Relaxed structures: amorphous Ge22Sb16Ga8Se54

A learned potential made each cell by melting and quenching, and DFT then relaxed it at 0 K.

A cell of the glass, with its volume free (8 Ga, 22 Ge, 16 Sb and 54 Se atoms), relaxed in r2SCAN+rVV10:
100
Lattice="14.1569 0 0 0 14.1569 0 0 0 14.1569" pbc="T T T"
Se 5.396 4.726 0.424
Se 13.821 5.646 0.69
Se 2.402 13.972 0.747
Ge 0.929 11.089 0.853
Ge 9.094 1.773 0.978
Se 10.061 13.78 0.982
Se 10.529 3.699 1.447
Se 13.398 12.697 1.353
Se 13.758 9.089 1.637
Se 7.781 10.239 1.619
Sb 3.402 11.753 1.704
Se 4.384 8.361 1.774
Ge 11.877 10.845 1.946
Sb 9.787 8.531 2.152
Ge 5.803 0.131 2.411
Se 7.956 6.681 2.507
Ge 6.505 8.559 2.723
Ga 2.419 0.797 2.95
Se 7.839 1.655 3.074
Se 4.438 1.968 3.233
Ga 9.586 14.092 3.329
Se 0.468 2.225 3.399
Se 2.232 5.387 3.354
Se 11.965 6.948 3.758
Se 2.116 9.412 4.181
Se 11.17 1.386 4.367
Se 12.596 10.668 4.418
Ge 13.423 0.096 4.486
Se 5.681 12.494 4.462
Se 2.028 13.068 4.502
Sb 12.028 4.495 4.595
Se 9.317 12.039 4.565
Se 6.06 4.951 4.694
Sb 1.002 6.923 5.005
Se 6.212 9.058 5.058
Ge 3.727 4.936 5.182
Ga 11.768 8.613 5.514
Ge 0.859 2.713 5.768
Ge 3.889 9.008 5.775
Ge 11.465 12.483 5.831
Se 9.436 8.4 5.892
Ge 0.98 10.816 5.981
Ga 7.491 12.741 6.083
Ge 3.92 13.06 6.054
Sb 9.608 4.163 6.213
Se 3.057 2.922 6.513
Se 13.872 4.722 6.485
Se 7.617 0.855 6.745
Se 13.986 0.898 6.795
Sb 6.497 6.343 6.796
Sb 10.429 1.494 7.043
Sb 3.275 6.746 7.092
Se 13.466 8.615 7.232
Se 3.402 10.903 7.26
Sb 5.062 0.729 7.807
Ge 8.909 9.737 7.768
Se 7.037 11.127 7.811
Se 10.653 11.414 8
Se 6.679 4.008 8.12
Se 10.429 5.455 8.293
Ga 12.694 10.31 8.776
Se 14.112 12.162 9.167
Se 9.059 1.963 9.645
Se 8.604 8.434 9.748
Se 4.95 8.644 9.651
Se 12.697 1.914 9.77
Sb 8.55 4.55 9.809
Se 5.128 13.166 9.756
Se 0.946 8.024 10.035
Se 4.209 4.842 10.447
Ge 6.289 6.571 10.374
Se 2.185 1.306 10.56
Se 11.736 9.298 10.799
Se 0.467 4.86 10.971
Ga 2.992 8.756 10.999
Se 9.428 13 11.031
Ge 6.836 9.765 11.09
Ge 6.866 14.139 11.195
Ge 0.257 2.508 11.348
Sb 4.382 2.31 11.542
Se 2.846 11.138 11.517
Sb 13.437 12.976 11.543
Sb 10.782 1.698 11.57
Ge 13.852 8.855 11.885
Se 11.04 4.455 12.016
Ge 2.514 5.136 12.138
Sb 11.04 11.507 12.326
Se 6.877 7.618 12.631
Ge 0.688 11.013 12.594
Se 2.749 7.4 13.059
Se 7.96 2.434 13.227
Se 5.709 13.484 13.289
Sb 4.863 11.095 13.419
Se 13.8 1.993 13.625
Ge 9.063 4.796 13.671
Ga 12.427 3.934 13.931
Se 10.56 7.72 13.879
Ga 4.976 7.002 14.042
Ge 12.959 7.652 13.954
Sb 3.229 3.412 14.064

A cell of the glass, with its volume free (8 Ga, 22 Ge, 16 Sb and 54 Se atoms), relaxed in r2SCAN+rVV10:
100
Lattice="14.1768 0 0 0 14.1768 0 0 0 14.1768" pbc="T T T"
Ga 2.704 1.484 0.406
Ge 12.661 8.348 0.467
Ge 5.854 11.293 0.464
Sb 1.176 4.885 0.657
Ge 13.892 10.631 0.686
Se 5.917 8.669 0.835
Se 8.589 3.145 1.188
Se 4.935 1.89 1.382
Se 11.973 11.831 1.439
Ge 9.642 6.17 1.464
Ge 1.73 12.007 1.485
Ga 13.004 13.963 1.525
Se 9.738 8.713 1.605
Se 4.17 5.366 2.026
Se 1.296 2.647 2.132
Se 7.683 11.646 2.068
Ge 9.126 0.881 2.167
Sb 13.647 6.499 2.419
Se 2.074 8.345 2.542
Ga 3.575 3.234 2.942
Se 7.568 6.1 2.889
Se 0.897 13.773 2.893
Sb 3.679 10.881 3.049
Se 11.673 1.112 3.107
Sb 7.268 8.833 3.16
Sb 11.363 5.032 3.506
Se 4.336 13.429 3.459
Ge 3.55 6.864 3.715
Sb 6.837 13.314 3.926
Ge 0.189 11.437 4.042
Se 12.454 9.391 4.139
Se 9.953 11.911 4.574
Ge 9.164 6.083 4.74
Sb 0.436 7.828 4.776
Se 5.187 8.054 4.881
Ga 11.418 13.754 4.992
Se 4.345 2.543 5.083
Se 2.22 5.506 5.223
Se 2.265 10.789 5.234
Se 9.183 8.284 5.742
Se 6.492 11.428 5.848
Se 12.447 6.01 5.936
Ge 11.591 8.255 6.028
Se 13.535 12.877 5.951
Se 0.401 2.516 6.181
Se 7.943 4.783 6.383
Ge 8.746 11.901 6.602
Se 10.685 1.134 6.744
Se 6.787 1.112 6.772
Ge 2.714 2.093 6.778
Se 3.147 13.776 6.963
Sb 4.054 5.483 7.185
Ge 8.731 14.16 7.524
Ge 5.627 13.26 7.744
Ga 13.118 11.409 7.892
Se 12.662 9.041 8.004
Sb 10.068 4.212 8.056
Ge 7.676 6.816 8.106
Sb 0.259 4.174 8.248
Se 9.298 10.361 8.253
Ge 13.03 0.773 8.368
Se 4.483 9.044 8.553
Se 1.306 10.989 8.65
Sb 2.487 7.385 8.766
Sb 3.032 3.484 9.056
Se 9.878 6.497 9.213
Ge 2.363 13.042 9.159
Se 6.381 5.054 9.534
Se 12.139 12.79 9.614
Se 12.673 2.9 9.712
Sb 7.983 2.886 9.774
Se 8.432 13.902 9.833
Ga 9.853 11.964 9.963
Se 1.087 0.467 10.317
Se 4.266 12.693 10.537
Ge 4.589 10.304 10.569
Se 6.891 9.919 10.796
Se 2.91 5.938 10.915
Sb 0.919 9.364 11.184
Ge 5.356 6.605 11.314
Se 9.749 3.104 11.656
Sb 13.075 5.911 11.901
Se 10.008 11.185 12.196
Se 6.426 1.374 12.347
Se 11.155 7.561 12.35
Se 3.237 9.532 12.36
Se 13.74 11.307 12.42
Ga 0.642 13.544 12.513
Se 2.789 2.932 12.693
Ge 7.754 10.778 12.865
Sb 8.851 6.108 12.959
Ge 8.526 1.905 13.346
Se 0.516 7.602 13.264
Ga 5.105 3.093 13.39
Se 5.961 5.338 13.37
Se 13.396 0.875 13.607
Se 2.741 13.313 13.811
Se 12.856 4.352 13.943
Ge 8.186 8.574 13.891
Se 9.545 14.119 14.114

A cell of the glass, with its volume free (8 Ga, 22 Ge, 16 Sb and 54 Se atoms), relaxed in r2SCAN+rVV10:
100
Lattice="14.2307 0 0 0 14.2307 0 0 0 14.2307" pbc="T T T"
Se 10.072 1.658 0.205
Ga 10.245 7.51 0.261
Se 13.485 11.184 0.256
Se 2.599 5.166 0.832
Se 8.338 8.863 0.797
Ge 11.631 13.227 0.87
Se 1.33 0.367 1.138
Se 6.442 0.12 1.379
Ge 14.114 2.243 1.417
Ga 8.338 1.533 1.825
Se 12.078 7.667 1.878
Ga 12.31 10.051 2.023
Ge 11.694 1.595 2.09
Se 4.881 8.825 2.249
Ge 9.517 4.808 2.267
Sb 4.738 11.42 2.342
Ge 3.352 3.122 2.461
Se 7.383 3.765 2.519
Se 10.485 11.624 2.57
Sb 0.881 5.844 2.821
Se 11.295 3.716 3.342
Se 9.161 6.96 3.292
Sb 2.488 8.767 3.354
Se 0.863 3.21 3.47
Ge 6.708 13.943 3.736
Se 2.566 11.413 3.778
Se 4.395 4.813 3.911
Se 8.918 0.593 3.977
Se 13.636 10.284 4.084
Se 6.568 11.621 4.225
Ga 11.836 11.965 4.579
Sb 6.916 7.028 4.701
Se 12.841 14.134 4.738
Se 5.012 0.879 4.914
Ge 2.417 5.642 5.197
Se 13.22 6.245 5.212
Sb 7.055 4.22 5.299
Sb 10.058 9.058 5.275
Ge 12.658 8.53 5.571
Se 3.096 7.983 5.676
Ge 3.978 13.127 5.977
Sb 11.192 0.934 6.515
Se 9.46 4.858 6.504
Se 2.046 0.491 6.61
Ge 8.778 7.128 6.667
Se 10.892 11.223 6.677
Sb 0.253 12.893 6.869
Sb 8.961 13.302 6.851
Se 13.039 3.442 7.281
Se 7.87 1.701 7.456
Se 13.699 9.003 7.592
Se 5.619 6.165 7.927
Sb 13.839 6.254 7.853
Se 6.895 9.895 7.957
Se 2.143 5.223 8.237
Se 12.782 14.158 8.483
Se 5.088 13.319 8.574
Ge 7.417 7.633 8.652
Ga 11.301 3.899 8.941
Se 1.72 11.907 9.017
Ge 0.006 2.07 9.081
Se 4.34 2.639 9.197
Ge 9.212 2.647 9.188
Sb 3.086 7.307 9.41
Ge 6.26 1.111 9.487
Ge 2.862 14.18 9.523
Sb 9.545 12.724 9.554
Ga 5.603 4.55 9.762
Se 11.402 6.093 9.852
Sb 6.866 11.51 10.066
Se 12.6 10.733 10.432
Se 9.935 0.809 10.582
Se 7.749 4.065 10.735
Se 4.04 10.076 10.728
Se 12.543 2.779 10.834
Ge 13.564 5.092 10.899
Se 0.926 7.871 10.934
Ge 0.401 11.715 11.031
Sb 8.346 6.916 11.108
Se 8.752 9.669 11.128
Se 4.228 5.817 11.435
Ge 1.913 9.865 11.834
Se 13.798 13.757 11.866
Se 6.911 0.486 12.034
Se 1.77 2.805 12.13
Se 3.379 13.566 12.194
Se 11.57 8.221 12.593
Ga 11.901 10.644 12.705
Ge 4.927 9.424 12.872
Ga 1.426 0.538 12.983
Sb 4.851 1.349 13.003
Sb 6.071 6.966 13.012
Se 10.038 12.194 13.205
Ge 8.357 10.454 13.335
Se 13.124 5.205 13.43
Se 6.187 11.396 13.507
Ge 0.854 3.86 14.018
Ge 13.677 7.629 13.965
Se 2.814 9.499 14.02
Se 9.668 5.211 14.174

A cell of the glass, with its volume free (8 Ga, 22 Ge, 16 Sb and 54 Se atoms), relaxed in r2SCAN+rVV10:
100
Lattice="14.1696 0 0 0 14.1696 0 0 0 14.1696" pbc="T T T"
Se 0.749 0.967 0.145
Se 2.999 5.778 0.13
Se 3.884 9.102 0.4
Ge 7.1 12.218 0.365
Se 7.449 9.459 0.652
Sb 8.572 4.533 0.917
Ge 0.052 12.968 0.881
Se 5.111 2.511 1.164
Sb 3.81 13.981 1.162
Se 2.133 11.8 1.364
Se 11.029 7.338 1.453
Se 8.677 0.365 1.743
Ge 11.288 9.676 1.848
Ge 7.385 2.369 1.876
Se 5.956 6.681 2.35
Ge 5.537 9.618 2.314
Ge 13.831 7.252 2.39
Se 5.557 12.464 2.429
Ge 3.67 5.612 2.481
Ge 0.549 1.388 2.568
Se 13.512 9.815 2.629
Se 10.202 4.199 2.965
Se 13.308 13.619 2.984
Se 9.621 10.724 3.145
Se 2.364 7.589 3.299
Se 2.771 0.798 3.46
Sb 13.834 3.867 3.475
Ge 4.349 3.119 3.56
Ge 10.587 6.69 3.827
Se 6.99 2.388 4.228
Ga 8.39 4.321 4.697
Se 12.929 6.579 4.651
Sb 6.995 6.648 4.785
Se 1.664 4.039 5.131
Sb 11.956 2.296 5.209
Se 1.806 11.789 5.244
Sb 10.512 9.708 5.393
Ga 3.323 7.405 5.461
Se 4.949 9.336 5.835
Se 12.162 11.789 5.793
Se 5.049 13.477 5.787
Se 4.911 5.613 5.937
Se 8.998 0.05 6.053
Ge 0.014 10.117 6.105
Sb 0.956 0.043 6.224
Se 10.014 4.048 6.547
Ga 3.828 11.427 6.512
Se 8.332 10.468 6.559
Sb 3.516 1.305 7.103
Ge 6.907 14.126 7.168
Se 13.311 2.397 7.415
Sb 0.458 4.735 7.352
Se 1.944 7.788 7.382
Ga 9.06 2.058 7.476
Se 6.664 2.252 7.725
Sb 11.747 13.663 7.735
Se 11.707 8.046 7.848
Ge 9.446 11.893 8.206
Sb 4.297 8.613 8.325
Se 2.665 3.851 8.54
Se 8.012 7.182 8.546
Se 0.291 10.792 8.537
Ge 0.073 13.203 8.543
Se 3.906 11.111 8.842
Se 7.203 12.79 9.175
Se 3.858 0.269 9.426
Ga 12.398 9.834 9.4
Se 10.105 1.523 9.612
Ge 10.057 7.951 9.58
Ge 4.933 2.484 10.215
Se 11.411 4.938 10.161
Se 10.095 10.359 10.182
Se 14.033 2.029 10.594
Ge 6.897 7.163 10.618
Ga 8.202 0.358 10.656
Se 4.965 5.786 10.733
Ge 1.801 3.426 10.779
Sb 9.007 3.845 10.866
Se 13.396 8.328 11.012
Sb 0.941 13.629 11.112
Se 6.212 9.35 11.283
Se 0.79 5.434 11.402
Se 12.657 12.75 11.485
Se 2.052 10.734 11.606
Ga 13.028 4.059 11.728
Ge 10.965 6.947 11.743
Se 6.81 1.89 11.826
Se 3.433 2.643 12.235
Se 8.403 6.382 12.3
Se 9.138 13.069 12.268
Se 5.239 12.64 12.834
Sb 0.418 9.334 13.072
Ge 9.951 3.07 13.304
Sb 5.366 5.503 13.331
Ge 5.878 8.286 13.426
Ge 13.057 11.476 13.444
Ga 3.478 11.215 13.48
Sb 10.366 0.464 13.935
Se 12.125 3.904 13.89
Se 10.865 10.739 13.943

A cell of the glass, with its volume free (8 Ga, 22 Ge, 16 Sb and 54 Se atoms), relaxed in r2SCAN+rVV10:
100
Lattice="14.1063 0 0 0 14.1063 0 0 0 14.1063" pbc="T T T"
Ga 4.066 6.974 0.324
Se 5.997 5.497 0.589
Se 2.025 5.733 0.671
Sb 9.605 5.76 0.844
Se 2.881 1.998 0.908
Se 6.46 11.748 0.868
Ge 2.654 9.897 1.019
Se 13.623 3.242 1.09
Se 11.723 7.19 1.144
Sb 8.524 13.615 1.138
Sb 6.807 1.819 1.394
Se 11.912 11.595 1.435
Sb 12.973 0.765 1.6
Se 2.505 12.178 1.675
Se 0.602 8.89 1.82
Se 4.404 8.673 1.969
Se 10.596 1.45 2.517
Se 8.623 9.006 2.471
Ga 4.717 12.454 2.516
Ge 7.366 10.946 2.985
Ga 3.78 2.37 3.146
Sb 13.767 10.895 3.272
Se 5.392 0.531 3.404
Se 8.692 12.782 3.589
Se 5.088 4.312 3.718
Se 1.966 6.45 4.276
Se 5.405 10.93 4.311
Se 12.183 9.079 4.357
Ga 8.267 8.174 4.673
Se 2.054 2.664 4.777
Se 9.32 5.973 4.834
Ge 10.819 1.06 4.858
Se 5.95 7.311 5.028
Se 2.148 9.988 4.995
Ge 3.261 4.664 5.217
Se 8.678 1.869 5.43
Se 11.762 13.045 5.449
Se 1.571 13.376 5.405
Se 12.964 5.563 5.522
Se 12.683 2.341 5.653
Ge 1.815 7.939 6.096
Ge 13.387 7.859 6.1
Se 8.52 10.035 6.069
Ga 13.661 0.195 6.385
Sb 7.131 5.297 6.434
Ge 10.899 10.363 6.586
Sb 4.138 13.578 6.558
Ge 10.933 5.933 6.656
Ga 1.636 11.377 6.874
Sb 5.738 8.849 7.254
Se 7.22 13.046 7.473
Ga 8.516 1.028 7.652
Se 11.503 8.025 7.713
Sb 3.973 5.006 7.805
Se 3.752 1.521 8.144
Se 9.944 4.454 8.148
Se 13.844 10.69 8.141
Ge 12.008 2.766 8.263
Se 7.327 7.048 8.319
Sb 3.238 7.694 8.348
Se 3.562 11.731 8.265
Sb 1.293 4.015 8.462
Se 10.65 0.672 8.686
Se 13.975 0.419 8.753
Se 0.08 6.18 9.05
Se 10.177 11.261 9.187
Se 7.284 2.415 9.266
Ge 7.992 12.042 9.499
Ge 2.086 0.714 9.736
Ge 5.777 0.454 10.054
Se 6.812 10.081 10.221
Sb 9.207 8.929 10.384
Ge 0.448 11.259 10.36
Ge 9.124 1.64 10.893
Sb 1.721 2.986 11.196
Se 13.159 3.433 11.277
Se 1.042 9.125 11.344
Ga 2.119 12.89 11.266
Se 11.797 7.119 11.418
Se 7.951 13.496 11.428
Ge 14.094 5.962 11.513
Se 7.735 6.582 11.531
Se 12.396 11.665 11.48
Ge 12.926 0.122 11.571
Se 4.741 1.821 11.843
Se 4.059 11.708 11.94
Sb 9.866 4.938 12.206
Se 4.373 7.865 12.184
Ge 5.976 4.491 12.309
Ge 2.987 9.708 12.633
Se 9.601 9.677 12.94
Se 7.966 3.031 12.984
Se 0.839 14.014 12.986
Ge 11.757 8.581 13.333
Ge 11.943 3.239 13.479
Se 11.438 0.738 13.556
Ge 3.283 4.063 13.646
Sb 13.527 10.621 13.697
Ge 4.783 0.538 14.008
Sb 7.621 7.668 13.96

A cell of the glass, with its volume free (8 Ga, 22 Ge, 16 Sb and 54 Se atoms), relaxed in r2SCAN+rVV10:
100
Lattice="14.1833 0 0 0 14.1833 0 0 0 14.1833" pbc="T T T"
Se 3.321 6.786 0.034
Ge 11.033 7.409 0.331
Se 12.642 9.214 0.48
Ge 5.858 14.177 0.47
Ga 9.435 1.784 0.604
Ge 4.047 10.567 0.639
Se 8.913 8.362 0.656
Sb 1.741 13.571 0.65
Se 9.83 11.942 0.957
Se 8.556 4.025 1.051
Ge 11.699 13.417 1.069
Sb 1.319 4.042 1.303
Sb 5.645 6.932 1.267
Sb 1.436 7.735 1.635
Se 1.826 10.3 1.699
Se 11.437 1.423 1.826
Se 11.905 5.877 1.94
Se 7.731 0.603 1.985
Se 4.864 3.197 1.992
Se 5.678 9.394 2.011
Sb 4.177 12.922 2.039
Ge 11.454 10.567 2.082
Se 13.049 12.254 2.644
Ge 7.122 2.917 2.774
Se 0.453 2.198 2.91
Ga 9.869 5.059 2.914
Se 8.265 6.719 3.551
Se 2.859 7.172 3.763
Se 10.19 9.657 3.82
Se 13.656 8.792 4.226
Se 1.605 13.677 4.351
Se 10.379 3.423 4.558
Sb 1.831 3.231 4.832
Ge 4.832 14.01 4.946
Se 13.899 4.955 5.009
Ge 11.475 7.842 5.004
Ge 0.92 7.121 5.062
Ge 8.105 3.318 5.202
Se 5.155 5.228 5.153
Sb 1.843 11.285 5.335
Se 6.947 9.288 5.534
Se 7.25 13.258 5.487
Ge 7.478 5.727 5.567
Se 12.825 1.307 5.989
Sb 12.083 11.67 5.982
Sb 1.137 0.942 6.565
Se 4.023 12.226 6.566
Se 4.72 1.675 6.683
Ga 6.329 11.282 6.651
Sb 7.262 1.449 7.132
Se 11.211 9.402 7.219
Ge 7.355 7.72 7.327
Se 0.147 11.845 7.309
Ga 13.976 5.405 7.45
Se 1.364 7.257 7.374
Se 10.394 13.076 7.412
Ga 4.938 4.953 7.484
Ge 11.638 0.83 8.007
Se 4.952 7.416 8.026
Se 11.796 5.978 8.218
Se 0.695 3.439 8.469
Se 10.105 2.546 8.556
Se 6.861 4.042 8.681
Ge 2.924 4.238 8.751
Se 6.705 11.107 9.035
Sb 12.801 8.44 9.149
Se 2.505 11.331 9.223
Ge 8.405 9.268 9.257
Se 13.006 0.662 9.936
Ge 11.803 3.881 9.904
Se 6.6 0.333 9.966
Se 3.563 2.353 10.179
Ga 5.978 2.589 10.414
Se 2.447 5.941 10.395
Se 13.053 11.152 10.394
Sb 5.025 7.035 10.627
Se 9.832 12.376 10.732
Sb 4.535 11.834 10.785
Se 10.842 8.417 10.915
Ge 1.139 11.08 11.142
Se 10.044 4.749 11.487
Se 7.193 8.923 11.499
Ga 11.326 14.121 11.484
Ga 8.08 13.754 11.689
Ge 3.038 4.059 12.035
Se 0.931 2.427 12.104
Se 1.555 9.049 12.215
Se 2.208 13.007 12.244
Se 13.698 5.975 12.334
Ge 11.37 6.497 12.267
Sb 4.189 9.316 12.255
Se 9.528 1.433 12.394
Ge 11.424 10.923 12.412
Se 6.335 3.504 12.61
Sb 7.614 6.879 13.117
Se 12.847 13.219 13.172
Se 6.83 12.506 13.298
Sb 13.298 3.722 13.608
Ge 4.885 2.174 13.972
Ge 2.334 1.948 14.098
